Relaxed structures from a DFT study of the gas-phase reaction Zr(N(CH3)2)4 + cyclo[NHSiH2NHSiH2] → Zr(NHSiH2NHSiH2N(CH3)2)(N(CH3)2)3; second reactant: a molecular model of a silazane ring of two Si, surface modeled: silicon nitride

They can include metastable forms and fragments. Learned potentials proposed many of the starting structures.

A free molecule (8 C, 30 H, 6 N, 2 Si and 1 Zr atoms, singlet), relaxed in ωB97X-D3(BJ):
47
pbc="F F F"
Zr -0.142 0.314 -0.298
C 1.572 -2.291 0.735
H 1.978 -3.053 1.426
H 1.309 -2.773 -0.216
H 2.362 -1.549 0.534
N 0.391 -1.628 1.312
C 0.715 -1.159 2.67
H 1.587 -0.493 2.625
H 0.946 -2.006 3.345
H -0.129 -0.601 3.096
Si -1.002 -2.726 1.308
H -0.574 -3.996 1.967
H -1.301 -2.993 -0.114
N -2.285 -2.075 2.22
H -2.474 -2.499 3.116
Si -2.873 -0.475 1.886
H -2.551 0.37 3.081
H -4.356 -0.453 1.74
N -2.1 0.014 0.456
H -2.746 0.427 -0.209
C -0.72 1.949 -3.007
H -0.293 1.045 -3.462
H -0.114 2.816 -3.345
H -1.74 2.092 -3.424
N -0.731 1.831 -1.569
C -1.244 3.024 -0.929
H -2.293 3.24 -1.223
H -0.643 3.923 -1.175
H -1.235 2.917 0.17
C 1.829 -0.987 -2.401
H 1.848 -0.611 -3.444
H 2.558 -0.397 -1.824
H 2.202 -2.032 -2.427
N 0.514 -0.894 -1.816
C -0.481 -1.649 -2.549
H -0.542 -1.335 -3.61
H -0.274 -2.739 -2.538
H -1.481 -1.504 -2.105
C 0.883 2.074 2.072
H 1.684 1.952 2.83
H 0.732 3.165 1.936
H -0.046 1.672 2.509
N 1.191 1.417 0.823
C 2.288 2.04 0.114
H 2.398 1.602 -0.893
H 3.258 1.91 0.635
H 2.126 3.127 -0.029

The reactants' complex (8 C, 30 H, 6 N, 2 Si and 1 Zr atoms, singlet), relaxed in ωB97X-D3(BJ):
47
pbc="F F F"
Zr 0.472 -0.389 0.287
C 1.004 0.97 3.195
H 0.621 1.894 2.738
H 0.338 0.706 4.042
H 2.003 1.19 3.622
N 1.062 -0.084 2.212
C 1.545 -1.342 2.754
H 0.908 -1.716 3.581
H 2.583 -1.259 3.134
H 1.551 -2.128 1.975
C -1.724 0.05 -2.083
H -2.327 0.732 -2.706
H -1.31 -0.746 -2.724
H -2.379 -0.42 -1.338
N -0.643 0.774 -1.406
C 0.21 1.478 -2.373
H 1.033 1.98 -1.847
H 0.642 0.771 -3.097
H -0.369 2.236 -2.93
C 3.508 -0.865 -0.26
H 3.973 -1.871 -0.234
H 3.522 -0.456 0.761
H 4.154 -0.221 -0.889
N 2.149 -0.914 -0.765
C 2.085 -1.438 -2.113
H 1.046 -1.448 -2.483
H 2.463 -2.478 -2.173
H 2.679 -0.829 -2.824
C -1.805 -2.126 1.444
H -1.652 -1.354 2.214
H -2.842 -2.02 1.063
H -1.741 -3.113 1.946
N -0.82 -1.998 0.391
C -0.934 -3.052 -0.592
H -0.16 -2.953 -1.37
H -1.921 -3.047 -1.102
H -0.809 -4.055 -0.138
N -2.824 2.333 -0.471
H -3.675 1.805 -0.407
Si -2.53 4.005 -0.245
H -3.275 4.664 0.865
H -2.687 4.882 -1.441
N -0.898 3.557 0.108
H -0.048 4.052 0.303
Si -1.159 1.848 -0.034
H -1.457 0.758 0.991
H 0.435 1.637 0.421
